Relaxed structures from a DFT study of gaseous BCl2(OEt); name: dichloro(ethoxy)borane

They can include metastable forms and fragments. An ion may have rearranged or come apart. Learned potentials proposed many of the starting structures.

The neutral form of BCl2(OEt) (1 B, 2 C, 2 Cl, 5 H and 1 O atoms, singlet), relaxed in ωB97X-D3(BJ):
11
pbc="F F F"
B 1.383 1.15 -0.44
Cl 0.558 1.524 -1.958
Cl 3.084 1.561 -0.286
C -0.739 -1.248 0.058
C -0.605 0.16 0.6
O 0.772 0.573 0.595
H -0.121 -1.94 0.633
H -0.433 -1.289 -0.99
H -1.781 -1.573 0.125
H -0.92 0.214 1.643
H -1.198 0.868 0.018

The cation of BCl2(OEt) (1 B, 2 C, 2 Cl, 5 H and 1 O atoms, charge +1, doublet), relaxed in ωB97X-D3(BJ):
11
pbc="F F F"
B 0.471 1.567 0.763
Cl -0.414 1.742 2.204
Cl 2.116 1.845 0.438
C 0.05 -1.253 -0.002
C -0.555 -0.139 -0.803
O -0.311 1.158 -0.381
H 1.141 -1.186 0.003
H -0.231 -2.205 -0.455
H -0.318 -1.242 1.028
H -0.283 -0.117 -1.885
H -1.666 -0.171 -0.911

The anion of BCl2(OEt) (1 B, 2 C, 2 Cl, 5 H and 1 O atoms, charge -1, doublet), relaxed in ωB97X-D3(BJ):
11
pbc="F F F"
B 0.215 0.061 -2.122
Cl -1.491 0.763 -2.601
Cl 0.231 -1.808 -2.493
C 0.417 0.333 1.585
C -0.201 -0.115 0.271
O 0.586 0.365 -0.796
H 1.434 -0.059 1.679
H -0.175 -0.024 2.435
H 0.468 1.425 1.628
H -1.226 0.27 0.182
H -0.258 -1.211 0.232
